Relaxed structures from a DFT study of these cases:
- Mo(C6H6)2 adsorbed on a full inhibitor layer of acetic acid (bound by AcOH → C2H3O* + O* + ½ H2; 3.9 per nm²) on bare Mo(110)
- the reaction Mo(C6H6)2 → C12H11Mo* + H* (by C-H scission) at a full inhibitor layer of acetic acid (bound by AcOH → C2H3O* + O* + ½ H2; 3.9 per nm²) on bare Mo(110)
- Mo(C6H6)2 adsorbed on a full inhibitor layer of acetic acid (bound by AcOH → C2H3O* + O* + ½ H2; 3.9 per nm²), less one molecule per cell, on bare Mo(110)
- the reaction Mo(C6H6)2 → C12H11Mo* + H* (by C-H scission) at a full inhibitor layer of acetic acid (bound by AcOH → C2H3O* + O* + ½ H2; 3.9 per nm²), less one molecule per cell, on bare Mo(110)

They can include metastable forms and reference structures, such as a clean host or a free molecule. Learned potentials proposed many of the starting structures, and made any amorphous part.

A slab (C24H30Mo89O12), relaxed in r2SCAN+rVV10 with the first 44 atoms held:
155
Lattice="12.9631 0 0 -6.1003 11.8623 0 0 0 27.5" pbc="T T F"
Mo 6.482 0 6
Mo 9.15 0.539 6
Mo 11.819 1.078 6
Mo 1.525 1.618 6
Mo 4.194 2.157 6
Mo 6.863 2.696 6
Mo 9.532 3.235 6
Mo -0.762 3.774 6
Mo 1.906 4.314 6
Mo 4.575 4.853 6
Mo 7.244 5.392 6
Mo -3.05 5.931 6
Mo -0.381 6.47 6
Mo 2.288 7.01 6
Mo 4.957 7.549 6
Mo 7.625 8.088 6
Mo -2.669 8.627 6
Mo 0 9.166 6
Mo 2.669 9.706 6
Mo 5.338 10.245 6
Mo -4.957 10.784 6
Mo -2.288 11.323 6
Mo 0 0 8.223
Mo 2.669 0.539 8.223
Mo 5.338 1.078 8.223
Mo 8.007 1.618 8.223
Mo 10.676 2.157 8.223
Mo 0.381 2.696 8.223
Mo 3.05 3.235 8.223
Mo 5.719 3.774 8.223
Mo 8.388 4.314 8.223
Mo -1.906 4.853 8.223
Mo 0.763 5.392 8.223
Mo 3.431 5.931 8.223
Mo 6.1 6.47 8.223
Mo 8.769 7.01 8.223
Mo -1.525 7.549 8.223
Mo 1.144 8.088 8.223
Mo 3.813 8.627 8.223
Mo 6.482 9.166 8.223
Mo -3.813 9.706 8.223
Mo -1.144 10.245 8.223
Mo 1.525 10.784 8.223
Mo 4.194 11.323 8.223
Mo 1.889 4.323 10.422
Mo 4.602 4.846 10.424
Mo 9.896 5.931 10.445
Mo 2.321 7.001 10.421
Mo 0.023 9.153 10.385
Mo 0.38 11.834 10.432
Mo 9.143 0.561 10.48
Mo 11.827 1.082 10.47
Mo 1.535 1.63 10.453
Mo 4.186 2.164 10.463
Mo 6.855 2.705 10.453
Mo 9.515 3.251 10.511
Mo -0.767 3.763 10.457
Mo 7.263 5.415 10.457
Mo -0.388 6.479 10.462
Mo 4.986 7.557 10.495
Mo 7.629 8.11 10.464
Mo -2.649 8.65 10.512
Mo 2.69 9.717 10.45
Mo 5.331 10.268 10.46
Mo -4.916 10.8 10.475
Mo -2.291 11.338 10.504
Mo 0.784 5.43 12.545
Mo 0.012 0.145 12.569
Mo 3.078 3.287 12.583
Mo 5.743 3.812 12.611
Mo 3.389 5.914 12.636
Mo -1.529 7.585 12.638
Mo 1.208 8.088 12.61
Mo 3.883 8.652 12.615
Mo 1.475 10.723 12.629
Mo 5.376 1.094 12.656
Mo 7.962 1.561 12.696
Mo 10.68 2.197 12.688
Mo 0.272 2.807 12.715
Mo 8.428 4.237 12.674
Mo -1.827 4.941 12.68
Mo 6.049 6.45 12.658
Mo 8.825 7.089 12.734
Mo 6.576 9.28 12.693
Mo -1.088 10.268 12.746
Mo 2.681 0.651 12.769
Mo -3.915 9.818 12.751
Mo 4.214 11.296 12.751
O 1.847 6.564 13.837
O 4.497 7.09 13.808
O 8.698 0.006 13.853
O 9.107 2.732 13.889
O -0.255 4.373 13.912
O 4.96 9.776 13.884
C 4.604 2.453 14.117
O 9.442 5.483 14.14
O 7.153 7.63 14.102
O 11.498 0.59 14.178
C -2.479 6.425 14.231
O -0.348 8.603 14.156
C -0.506 1.569 14.252
O 3.246 2.169 14.331
C 8.118 8.632 14.3
C 0.648 9.574 14.251
C -2.017 11.276 14.319
O -3.395 11.144 14.366
H 6.058 3.896 14.901
C 5.245 3.216 15.25
H 2.217 4.529 15.545
H 5.646 0.076 15.665
C -0.04 1.805 15.655
H 0.813 2.483 15.673
C -2.061 6.567 15.664
C 1.161 9.691 15.658
H 1.829 10.548 15.749
C -1.512 11.677 15.676
H 4.517 3.831 15.787
H 5.468 6.183 15.807
H -1.431 7.442 15.811
C 8.302 8.863 15.771
H 5.751 2.534 15.943
H 1.002 6.638 15.922
H 1.722 8.784 15.913
H -1.491 5.676 15.953
H 4.228 8.308 15.955
H -3.71 9.345 15.984
H 4 0.65 16.067
H 0.251 0.853 16.113
H 7.498 9.513 16.135
H -0.851 2.246 16.244
H -2.94 6.63 16.309
H 8.23 7.915 16.31
H 0.34 9.788 16.374
H -1.657 10.831 16.36
C 1.996 4.839 16.561
C 1.292 6.046 16.779
C 5.192 6.56 16.783
C 4.475 7.777 16.866
H 2.958 3.13 17.494
C 2.415 4.053 17.663
H 6.047 4.898 17.886
Mo 3.258 6.156 17.946
C 5.516 5.84 17.958
C 1.007 6.474 18.098
C 4.079 8.276 18.131
H 3.51 9.196 18.196
H 0.482 7.408 18.261
C 2.134 4.481 18.985
C 1.428 5.693 19.204
C 5.123 6.339 19.225
C 4.405 7.559 19.311
H 2.471 3.892 19.83
H 5.354 5.782 20.125
H 1.226 6.027 20.214
H 4.087 7.932 20.277

A slab (C24H30Mo89O12), relaxed in r2SCAN+rVV10 with the first 44 atoms held:
155
Lattice="12.9631 0 0 -6.1003 11.8623 0 0 0 27.5" pbc="T T F"
Mo 6.482 0 6
Mo 9.15 0.539 6
Mo 11.819 1.078 6
Mo 1.525 1.618 6
Mo 4.194 2.157 6
Mo 6.863 2.696 6
Mo 9.532 3.235 6
Mo -0.762 3.774 6
Mo 1.906 4.314 6
Mo 4.575 4.853 6
Mo 7.244 5.392 6
Mo -3.05 5.931 6
Mo -0.381 6.47 6
Mo 2.288 7.01 6
Mo 4.957 7.549 6
Mo 7.625 8.088 6
Mo -2.669 8.627 6
Mo 0 9.166 6
Mo 2.669 9.706 6
Mo 5.338 10.245 6
Mo -4.957 10.784 6
Mo -2.288 11.323 6
Mo 0 0 8.223
Mo 2.669 0.539 8.223
Mo 5.338 1.078 8.223
Mo 8.007 1.618 8.223
Mo 10.676 2.157 8.223
Mo 0.381 2.696 8.223
Mo 3.05 3.235 8.223
Mo 5.719 3.774 8.223
Mo 8.388 4.314 8.223
Mo -1.906 4.853 8.223
Mo 0.763 5.392 8.223
Mo 3.431 5.931 8.223
Mo 6.1 6.47 8.223
Mo 8.769 7.01 8.223
Mo -1.525 7.549 8.223
Mo 1.144 8.088 8.223
Mo 3.813 8.627 8.223
Mo 6.482 9.166 8.223
Mo -3.813 9.706 8.223
Mo -1.144 10.245 8.223
Mo 1.525 10.784 8.223
Mo 4.194 11.323 8.223
Mo 1.889 4.324 10.422
Mo 4.602 4.846 10.424
Mo 9.896 5.931 10.445
Mo 2.321 7.002 10.421
Mo 0.022 9.153 10.384
Mo 0.38 11.835 10.432
Mo 9.143 0.561 10.48
Mo 11.828 1.081 10.471
Mo 1.535 1.63 10.453
Mo 4.186 2.165 10.463
Mo 6.855 2.705 10.453
Mo 9.515 3.251 10.511
Mo -0.767 3.763 10.458
Mo 7.263 5.415 10.457
Mo -0.388 6.48 10.462
Mo 4.986 7.558 10.495
Mo 7.629 8.111 10.465
Mo -2.649 8.651 10.513
Mo 2.689 9.717 10.45
Mo 5.331 10.268 10.46
Mo -4.917 10.8 10.476
Mo -2.291 11.339 10.504
Mo 0.784 5.43 12.545
Mo 0.012 0.145 12.571
Mo 3.077 3.288 12.583
Mo 5.743 3.812 12.611
Mo 3.389 5.915 12.636
Mo -1.529 7.585 12.638
Mo 1.208 8.088 12.61
Mo 3.883 8.652 12.616
Mo 1.474 10.723 12.629
Mo 5.376 1.094 12.656
Mo 7.961 1.56 12.695
Mo 10.68 2.198 12.69
Mo 0.273 2.808 12.715
Mo 8.429 4.237 12.673
Mo -1.829 4.943 12.68
Mo 6.049 6.45 12.658
Mo 8.824 7.091 12.735
Mo 6.576 9.28 12.694
Mo -1.089 10.269 12.745
Mo 2.681 0.652 12.768
Mo -3.916 9.819 12.752
Mo 4.214 11.295 12.75
O 1.847 6.564 13.837
O 4.497 7.09 13.808
O 8.698 0.005 13.851
O 9.106 2.731 13.889
O -0.255 4.374 13.912
O 4.96 9.776 13.885
C 4.606 2.455 14.117
O 9.444 5.482 14.14
O 7.152 7.629 14.103
O 11.493 0.597 14.175
C -2.48 6.428 14.231
O -0.349 8.604 14.156
C -0.505 1.57 14.252
O 3.248 2.169 14.331
C 8.117 8.632 14.301
C 0.648 9.574 14.251
C -2.02 11.276 14.318
O -3.398 11.145 14.367
H 6.059 3.9 14.897
C 5.248 3.219 15.248
H 2.221 4.522 15.537
H 5.645 0.075 15.664
C -0.042 1.804 15.656
H 0.822 2.466 15.676
C -2.064 6.571 15.665
C 1.161 9.689 15.659
H 1.837 10.54 15.748
C -1.513 11.677 15.676
H 4.52 3.834 15.786
H 5.468 6.19 15.817
H -1.44 7.45 15.813
C 8.298 8.865 15.772
H 5.756 2.538 15.941
H 0.989 6.62 15.919
H 1.713 8.777 15.916
H -1.488 5.684 15.953
H 4.213 8.307 15.955
H -3.718 9.354 15.986
H 3.999 0.651 16.066
H 0.227 0.849 16.12
H 7.489 9.508 16.136
H -0.848 2.264 16.239
H -2.944 6.627 16.31
H 8.233 7.916 16.311
H 0.34 9.795 16.374
H -1.659 10.831 16.36
C 1.996 4.827 16.554
C 1.282 6.028 16.774
C 5.183 6.566 16.79
C 4.456 7.778 16.868
H 2.972 3.125 17.484
C 2.419 4.041 17.655
H 6.046 4.912 17.901
Mo 3.246 6.149 17.943
C 5.507 5.849 17.968
C 0.993 6.45 18.094
C 4.051 8.276 18.131
H 3.477 9.192 18.191
H 0.465 7.382 18.26
C 2.13 4.462 18.978
C 1.417 5.668 19.198
C 5.104 6.348 19.233
C 4.376 7.563 19.313
H 2.47 3.873 19.821
H 5.331 5.792 20.134
H 1.214 5.999 20.209
H 4.049 7.934 20.277

A slab (C24H30Mo89O12, net moment 0.4 μB), relaxed in r2SCAN+rVV10 with the first 44 atoms held:
155
Lattice="12.9631 0 0 -6.1003 11.8623 0 0 0 27.5" pbc="T T F"
Mo 6.482 0 6
Mo 9.15 0.539 6
Mo 11.819 1.078 6
Mo 1.525 1.618 6
Mo 4.194 2.157 6
Mo 6.863 2.696 6
Mo 9.532 3.235 6
Mo -0.762 3.774 6
Mo 1.906 4.314 6
Mo 4.575 4.853 6
Mo 7.244 5.392 6
Mo -3.05 5.931 6
Mo -0.381 6.47 6
Mo 2.288 7.01 6
Mo 4.957 7.549 6
Mo 7.625 8.088 6
Mo -2.669 8.627 6
Mo 0 9.166 6
Mo 2.669 9.706 6
Mo 5.338 10.245 6
Mo -4.957 10.784 6
Mo -2.288 11.323 6
Mo 0 0 8.223
Mo 2.669 0.539 8.223
Mo 5.338 1.078 8.223
Mo 8.007 1.618 8.223
Mo 10.676 2.157 8.223
Mo 0.381 2.696 8.223
Mo 3.05 3.235 8.223
Mo 5.719 3.774 8.223
Mo 8.388 4.314 8.223
Mo -1.906 4.853 8.223
Mo 0.763 5.392 8.223
Mo 3.431 5.931 8.223
Mo 6.1 6.47 8.223
Mo 8.769 7.01 8.223
Mo -1.525 7.549 8.223
Mo 1.144 8.088 8.223
Mo 3.813 8.627 8.223
Mo 6.482 9.166 8.223
Mo -3.813 9.706 8.223
Mo -1.144 10.245 8.223
Mo 1.525 10.784 8.223
Mo 4.194 11.323 8.223
Mo 1.889 4.323 10.422
Mo 4.602 4.846 10.424
Mo 9.896 5.931 10.445
Mo 2.321 7.001 10.421
Mo 0.023 9.153 10.385
Mo 0.38 11.834 10.432
Mo 9.143 0.561 10.48
Mo 11.827 1.082 10.47
Mo 1.535 1.63 10.453
Mo 4.186 2.164 10.463
Mo 6.855 2.705 10.453
Mo 9.515 3.251 10.511
Mo -0.767 3.763 10.457
Mo 7.263 5.415 10.457
Mo -0.388 6.479 10.462
Mo 4.986 7.557 10.495
Mo 7.629 8.11 10.464
Mo -2.649 8.65 10.512
Mo 2.69 9.717 10.45
Mo 5.331 10.268 10.46
Mo -4.916 10.8 10.475
Mo -2.291 11.338 10.504
Mo 0.784 5.43 12.545
Mo 0.012 0.145 12.569
Mo 3.078 3.287 12.583
Mo 5.743 3.812 12.611
Mo 3.389 5.914 12.636
Mo -1.529 7.585 12.638
Mo 1.208 8.088 12.61
Mo 3.883 8.652 12.615
Mo 1.475 10.723 12.629
Mo 5.376 1.094 12.656
Mo 7.962 1.561 12.696
Mo 10.68 2.197 12.688
Mo 0.272 2.807 12.715
Mo 8.428 4.237 12.674
Mo -1.827 4.941 12.68
Mo 6.049 6.45 12.658
Mo 8.825 7.089 12.734
Mo 6.576 9.28 12.693
Mo -1.088 10.268 12.746
Mo 2.681 0.651 12.769
Mo -3.915 9.818 12.751
Mo 4.214 11.296 12.751
O 1.847 6.564 13.837
O 4.497 7.09 13.808
O 8.698 0.006 13.853
O 9.107 2.732 13.889
O -0.255 4.373 13.912
O 4.96 9.776 13.884
C 4.604 2.453 14.117
O 9.442 5.483 14.14
O 7.153 7.63 14.102
O 11.498 0.59 14.178
C -2.479 6.425 14.231
O -0.348 8.603 14.156
C -0.506 1.569 14.252
O 3.246 2.169 14.331
C 8.118 8.632 14.3
C 0.648 9.574 14.251
C -2.017 11.276 14.319
O -3.395 11.144 14.366
H 6.058 3.896 14.901
C 5.245 3.216 15.25
H 2.217 4.529 15.545
H 5.646 0.076 15.665
C -0.04 1.805 15.655
H 0.813 2.483 15.673
C -2.061 6.567 15.664
C 1.161 9.691 15.658
H 1.829 10.548 15.749
C -1.512 11.677 15.676
H 4.517 3.831 15.787
H 5.468 6.183 15.807
H -1.431 7.442 15.811
C 8.302 8.863 15.771
H 5.751 2.534 15.943
H 1.002 6.638 15.922
H 1.722 8.784 15.913
H -1.491 5.676 15.953
H 4.228 8.308 15.955
H -3.71 9.345 15.984
H 4 0.65 16.067
H 0.251 0.853 16.113
H 7.498 9.513 16.135
H -0.851 2.246 16.244
H -2.94 6.63 16.309
H 8.23 7.915 16.31
H 0.34 9.788 16.374
H -1.657 10.831 16.36
C 1.996 4.839 16.561
C 1.292 6.046 16.779
C 5.192 6.56 16.783
C 4.475 7.777 16.866
H 2.958 3.13 17.494
C 2.415 4.053 17.663
H 6.047 4.898 17.886
Mo 3.258 6.156 17.946
C 5.516 5.84 17.958
C 1.007 6.474 18.098
C 4.079 8.276 18.131
H 3.51 9.196 18.196
H 0.482 7.408 18.261
C 2.134 4.481 18.985
C 1.428 5.693 19.204
C 5.123 6.339 19.225
C 4.405 7.559 19.311
H 2.471 3.892 19.83
H 5.354 5.782 20.125
H 1.226 6.027 20.214
H 4.087 7.932 20.277

A slab (C24H30Mo89O12), relaxed in r2SCAN+rVV10 with the first 44 atoms held:
155
Lattice="12.9631 0 0 -6.1003 11.8623 0 0 0 27.5" pbc="T T F"
Mo 6.482 0 6
Mo 9.15 0.539 6
Mo 11.819 1.078 6
Mo 1.525 1.618 6
Mo 4.194 2.157 6
Mo 6.863 2.696 6
Mo 9.532 3.235 6
Mo -0.762 3.774 6
Mo 1.906 4.314 6
Mo 4.575 4.853 6
Mo 7.244 5.392 6
Mo -3.05 5.931 6
Mo -0.381 6.47 6
Mo 2.288 7.01 6
Mo 4.957 7.549 6
Mo 7.625 8.088 6
Mo -2.669 8.627 6
Mo 0 9.166 6
Mo 2.669 9.706 6
Mo 5.338 10.245 6
Mo -4.957 10.784 6
Mo -2.288 11.323 6
Mo 0 0 8.223
Mo 2.669 0.539 8.223
Mo 5.338 1.078 8.223
Mo 8.007 1.618 8.223
Mo 10.676 2.157 8.223
Mo 0.381 2.696 8.223
Mo 3.05 3.235 8.223
Mo 5.719 3.774 8.223
Mo 8.388 4.314 8.223
Mo -1.906 4.853 8.223
Mo 0.763 5.392 8.223
Mo 3.431 5.931 8.223
Mo 6.1 6.47 8.223
Mo 8.769 7.01 8.223
Mo -1.525 7.549 8.223
Mo 1.144 8.088 8.223
Mo 3.813 8.627 8.223
Mo 6.482 9.166 8.223
Mo -3.813 9.706 8.223
Mo -1.144 10.245 8.223
Mo 1.525 10.784 8.223
Mo 4.194 11.323 8.223
Mo 11.815 1.063 10.432
Mo 1.543 1.618 10.427
Mo -0.773 3.732 10.428
Mo 1.888 4.313 10.421
Mo 4.597 4.847 10.434
Mo 9.876 5.918 10.447
Mo 2.312 6.998 10.428
Mo 0.021 9.15 10.392
Mo -4.903 10.773 10.417
Mo 0.39 11.84 10.448
Mo 9.142 0.557 10.502
Mo 4.194 2.167 10.46
Mo 6.868 2.713 10.483
Mo 9.514 3.246 10.503
Mo 7.252 5.411 10.473
Mo -0.382 6.464 10.46
Mo 4.973 7.556 10.51
Mo 7.62 8.106 10.466
Mo -2.64 8.63 10.493
Mo 2.688 9.725 10.472
Mo 5.327 10.263 10.471
Mo -2.285 11.338 10.501
Mo 0.025 0.09 12.52
Mo 0.327 2.743 12.635
Mo 3.076 3.272 12.571
Mo 5.758 3.82 12.636
Mo 0.769 5.385 12.556
Mo 3.372 5.91 12.642
Mo -1.599 7.552 12.589
Mo 1.189 8.08 12.608
Mo 3.839 8.644 12.638
Mo 2.684 0.632 12.737
Mo 5.383 1.109 12.679
Mo 7.927 1.527 12.731
Mo 10.696 2.1 12.684
Mo -1.863 4.864 12.68
Mo 6.031 6.453 12.667
Mo 8.841 7.054 12.719
Mo 6.495 9.359 12.685
Mo -3.945 9.789 12.718
Mo 1.437 10.688 12.674
Mo 8.428 4.299 12.78
Mo -1.138 10.277 12.751
Mo 4.175 11.335 12.864
O 10.035 3.545 13.846
O -0.279 4.291 13.844
O 1.805 6.537 13.834
O 4.478 7.079 13.817
O 4.904 9.753 13.922
O 2.508 11.854 13.945
C 4.57 2.456 14.132
O 7.038 7.744 14.062
O -0.466 8.55 14.085
C 12.291 1.152 14.187
C -2.641 6.14 14.219
C 0.519 9.525 14.248
O 3.22 2.136 14.307
O 8.961 5.769 14.321
C 8.127 8.589 14.252
O -3.498 11.124 14.343
C -2.125 11.228 14.331
O 10.966 0.85 14.507
H 8.712 2.118 14.949
H 0.873 2.524 14.927
H 5.944 3.96 14.958
C 0.103 1.827 15.292
C 5.137 3.26 15.275
H -0.921 6.416 15.469
C -2.007 6.403 15.556
H 5.49 0.046 15.715
C 8.428 8.734 15.713
C 0.94 9.574 15.681
C -1.665 11.651 15.696
H 0.678 1.082 15.845
H 4.357 3.856 15.755
H 1.691 10.346 15.84
H 1.372 8.602 15.944
H -3.558 9.186 15.87
H 3.843 0.637 16.049
C 8.744 2.021 16.037
H -0.556 2.385 15.966
H 5.627 2.611 16.009
H -2.329 7.345 16.005
H 5.607 9.74 16.018
H 7.228 0.486 16.197
H -2.293 5.594 16.235
H 8.386 7.752 16.192
H 7.681 9.372 16.19
H 10.202 3.587 16.297
H 0.086 9.744 16.341
H -1.841 10.821 16.392
Mo 10.071 0.383 16.585
C 7.81 1.207 16.757
C 9.443 3.002 16.801
H 3.317 9.292 16.826
C 5.203 10.352 16.809
H 6.962 11.575 17.027
C 3.872 10.113 17.254
C 5.956 11.396 17.378
C 7.352 1.619 18.028
C 9.04 3.328 18.088
C 11.456 0.438 18.29
C 3.321 10.911 18.284
H 6.523 1.09 18.488
H 9.554 4.12 18.621
H 2.303 10.741 18.608
H 12.009 1.291 18.659
C 7.951 2.674 18.687
C 10.129 0.178 18.763
H 9.656 0.858 19.458
H 7.596 2.985 19.662

A slab (C24H30Mo89O12), relaxed in r2SCAN+rVV10 with the first 44 atoms held:
155
Lattice="12.9631 0 0 -6.1003 11.8623 0 0 0 27.5" pbc="T T F"
Mo 6.482 0 6
Mo 9.15 0.539 6
Mo 11.819 1.078 6
Mo 1.525 1.618 6
Mo 4.194 2.157 6
Mo 6.863 2.696 6
Mo 9.532 3.235 6
Mo -0.762 3.774 6
Mo 1.906 4.314 6
Mo 4.575 4.853 6
Mo 7.244 5.392 6
Mo -3.05 5.931 6
Mo -0.381 6.47 6
Mo 2.288 7.01 6
Mo 4.957 7.549 6
Mo 7.625 8.088 6
Mo -2.669 8.627 6
Mo 0 9.166 6
Mo 2.669 9.706 6
Mo 5.338 10.245 6
Mo -4.957 10.784 6
Mo -2.288 11.323 6
Mo 0 0 8.223
Mo 2.669 0.539 8.223
Mo 5.338 1.078 8.223
Mo 8.007 1.618 8.223
Mo 10.676 2.157 8.223
Mo 0.381 2.696 8.223
Mo 3.05 3.235 8.223
Mo 5.719 3.774 8.223
Mo 8.388 4.314 8.223
Mo -1.906 4.853 8.223
Mo 0.763 5.392 8.223
Mo 3.431 5.931 8.223
Mo 6.1 6.47 8.223
Mo 8.769 7.01 8.223
Mo -1.525 7.549 8.223
Mo 1.144 8.088 8.223
Mo 3.813 8.627 8.223
Mo 6.482 9.166 8.223
Mo -3.813 9.706 8.223
Mo -1.144 10.245 8.223
Mo 1.525 10.784 8.223
Mo 4.194 11.323 8.223
Mo 11.811 1.055 10.42
Mo 1.544 1.615 10.427
Mo -0.773 3.728 10.419
Mo 1.889 4.309 10.415
Mo 4.594 4.847 10.418
Mo 9.882 5.921 10.435
Mo 2.308 7 10.423
Mo 0.021 9.161 10.402
Mo -4.907 10.771 10.407
Mo 9.143 0.558 10.524
Mo 4.19 2.164 10.477
Mo 6.867 2.693 10.527
Mo 9.506 3.236 10.481
Mo 7.253 5.407 10.473
Mo -0.38 6.468 10.453
Mo 4.968 7.549 10.5
Mo 7.622 8.099 10.457
Mo -2.642 8.633 10.489
Mo 2.687 9.728 10.475
Mo 5.329 10.256 10.456
Mo -2.279 11.347 10.513
Mo 0.4 11.855 10.486
Mo 0.014 0.094 12.504
Mo 0.775 5.382 12.539
Mo 10.634 2.102 12.635
Mo 0.32 2.747 12.61
Mo 3.09 3.263 12.572
Mo 5.701 3.834 12.636
Mo 3.365 5.907 12.634
Mo -1.611 7.544 12.576
Mo 1.185 8.087 12.606
Mo 3.832 8.639 12.629
Mo 2.67 0.593 12.709
Mo 8.43 4.319 12.749
Mo -1.864 4.855 12.665
Mo 6.022 6.458 12.652
Mo 8.84 7.049 12.706
Mo 6.47 9.363 12.66
Mo -3.964 9.769 12.705
Mo 1.459 10.672 12.721
Mo 5.475 1.114 12.793
Mo -1.167 10.301 12.782
Mo 4.154 11.35 12.816
Mo 7.872 1.564 13.287
H 7.202 3.268 13.745
O 10.043 3.54 13.825
O -0.281 4.29 13.82
O 1.798 6.535 13.824
O 4.466 7.081 13.808
O 4.907 9.766 13.899
O 7.01 7.725 14.036
C 12.264 1.197 14.144
O -0.518 8.545 14.06
O 2.607 11.665 14.137
C 4.481 2.463 14.179
C -2.636 6.143 14.199
C 8.077 8.586 14.24
O 3.137 2.047 14.25
O 8.958 5.784 14.31
C 0.503 9.477 14.253
O -3.609 11.092 14.326
O 10.938 0.854 14.434
C -2.243 11.149 14.366
H 0.909 2.475 14.871
C 0.031 1.927 15.242
H 5.704 3.883 15.307
C 4.845 3.216 15.435
C 7.977 1.947 15.493
C -2.008 6.337 15.548
H -0.935 6.499 15.463
H 8.774 3.956 15.598
C 8.319 8.734 15.712
C 0.947 9.424 15.673
H 5.287 0.019 15.812
H -0.616 2.642 15.756
H 3.992 3.817 15.762
H 1.821 10.053 15.812
C -1.839 11.545 15.753
H 7.05 0.033 15.883
H 0.469 1.212 15.943
H 1.22 8.389 15.912
H -3.716 9.258 15.92
Mo 9.691 0.322 16.141
H 3.599 0.47 16.123
C 8.243 3.188 16.14
H -2.171 5.419 16.126
H -2.449 7.173 16.099
H 5.116 2.518 16.234
H 8.337 7.741 16.168
H 7.494 9.291 16.167
H 4.825 9.446 16.19
C 7.364 0.966 16.328
H 6.433 11.321 16.27
H 0.158 9.734 16.366
H -1.963 10.675 16.41
C 4.621 10.315 16.8
C 5.558 11.363 16.909
C 7.809 3.476 17.42
C 11.328 0.723 17.563
C 6.842 1.296 17.602
H 12.014 1.554 17.584
H 2.72 9.579 17.566
C 3.41 10.409 17.552
H 8.027 4.449 17.848
H 6.253 0.557 18.137
C 7.067 2.536 18.152
C 10.088 0.826 18.26
C 3.159 11.543 18.34
H 9.82 1.743 18.768
H 2.213 11.617 18.857
H 6.669 2.787 19.128

A slab (C24H30Mo89O12), relaxed in r2SCAN+rVV10 with the first 44 atoms held:
155
Lattice="12.9631 0 0 -6.1003 11.8623 0 0 0 27.5" pbc="T T F"
Mo 6.482 0 6
Mo 9.15 0.539 6
Mo 11.819 1.078 6
Mo 1.525 1.618 6
Mo 4.194 2.157 6
Mo 6.863 2.696 6
Mo 9.532 3.235 6
Mo -0.762 3.774 6
Mo 1.906 4.314 6
Mo 4.575 4.853 6
Mo 7.244 5.392 6
Mo -3.05 5.931 6
Mo -0.381 6.47 6
Mo 2.288 7.01 6
Mo 4.957 7.549 6
Mo 7.625 8.088 6
Mo -2.669 8.627 6
Mo 0 9.166 6
Mo 2.669 9.706 6
Mo 5.338 10.245 6
Mo -4.957 10.784 6
Mo -2.288 11.323 6
Mo 0 0 8.223
Mo 2.669 0.539 8.223
Mo 5.338 1.078 8.223
Mo 8.007 1.618 8.223
Mo 10.676 2.157 8.223
Mo 0.381 2.696 8.223
Mo 3.05 3.235 8.223
Mo 5.719 3.774 8.223
Mo 8.388 4.314 8.223
Mo -1.906 4.853 8.223
Mo 0.763 5.392 8.223
Mo 3.431 5.931 8.223
Mo 6.1 6.47 8.223
Mo 8.769 7.01 8.223
Mo -1.525 7.549 8.223
Mo 1.144 8.088 8.223
Mo 3.813 8.627 8.223
Mo 6.482 9.166 8.223
Mo -3.813 9.706 8.223
Mo -1.144 10.245 8.223
Mo 1.525 10.784 8.223
Mo 4.194 11.323 8.223
Mo 11.812 1.058 10.424
Mo 1.541 1.615 10.423
Mo -0.774 3.729 10.419
Mo 1.891 4.312 10.415
Mo 4.6 4.845 10.43
Mo 9.878 5.915 10.445
Mo 2.31 7.005 10.42
Mo 0.023 9.166 10.403
Mo -4.908 10.769 10.405
Mo 9.142 0.551 10.511
Mo 4.192 2.166 10.464
Mo 6.87 2.699 10.514
Mo 9.502 3.234 10.508
Mo 7.255 5.408 10.479
Mo -0.378 6.469 10.452
Mo 4.968 7.557 10.493
Mo 7.624 8.098 10.46
Mo -2.637 8.637 10.483
Mo 2.687 9.731 10.473
Mo 5.333 10.255 10.453
Mo -2.279 11.343 10.508
Mo 0.401 11.856 10.483
Mo 0.022 0.09 12.503
Mo 0.778 5.385 12.535
Mo 10.646 2.119 12.648
Mo 0.322 2.748 12.608
Mo 3.091 3.267 12.572
Mo 5.726 3.821 12.622
Mo 3.368 5.91 12.637
Mo -1.603 7.562 12.57
Mo 1.2 8.088 12.605
Mo 3.849 8.633 12.626
Mo 2.669 0.608 12.699
Mo -1.86 4.867 12.664
Mo 6.032 6.482 12.667
Mo 8.867 7.068 12.704
Mo 6.477 9.356 12.667
Mo -3.963 9.771 12.708
Mo 1.448 10.695 12.713
Mo 5.436 1.161 12.764
Mo 8.435 4.3 12.821
Mo -1.17 10.316 12.776
Mo 4.163 11.344 12.808
Mo 7.874 1.573 13.065
O 10.075 3.557 13.85
O -0.275 4.295 13.818
H 6.727 4.918 13.756
O 1.791 6.537 13.824
O 4.444 7.082 13.828
O 4.906 9.773 13.901
C 12.273 1.199 14.143
O 6.986 7.759 14.073
O -0.496 8.545 14.052
O 2.609 11.71 14.095
O 3.134 2.04 14.247
C 4.476 2.463 14.212
C -2.599 6.17 14.198
C 8.082 8.585 14.245
C 0.504 9.497 14.241
O 8.994 5.817 14.316
O -3.636 11.116 14.318
O 10.94 0.86 14.427
C -2.271 11.123 14.368
H 0.925 2.461 14.872
C 0.039 1.925 15.243
C 7.958 2.087 15.312
C 4.771 3.2 15.49
H 5.74 3.695 15.485
H 8.841 4.053 15.538
C -1.966 6.359 15.547
H -0.892 6.516 15.458
H 6.967 0.196 15.638
H -0.602 2.652 15.745
H 3.991 3.944 15.682
C 8.348 8.744 15.713
C 0.945 9.465 15.663
H 1.754 10.172 15.815
C -1.869 11.464 15.772
H 1.314 8.458 15.893
H -3.664 9.234 15.903
H -0.817 11.686 15.869
H 0.464 1.211 15.954
C 8.253 3.289 16.016
H 3.639 0.449 16.13
Mo 9.634 0.417 16.075
C 7.289 1.113 16.114
H -2.131 5.441 16.124
H -2.401 7.196 16.099
H 8.336 7.757 16.182
H 7.551 9.34 16.168
H 4.686 9.524 16.225
H 4.772 2.489 16.323
H 6.347 11.355 16.306
H 0.125 9.689 16.352
H -2.108 10.607 16.414
C 4.494 10.412 16.811
C 5.459 11.436 16.925
C 7.789 3.56 17.294
C 6.764 1.411 17.392
C 11.248 0.822 17.531
H 11.961 1.629 17.556
H 2.582 9.734 17.603
C 3.283 10.552 17.559
H 8.033 4.513 17.751
H 6.156 0.666 17.897
C 7.009 2.628 17.986
C 9.99 0.984 18.185
C 3.045 11.717 18.301
H 9.733 1.925 18.653
H 2.093 11.824 18.8
H 6.602 2.859 18.964
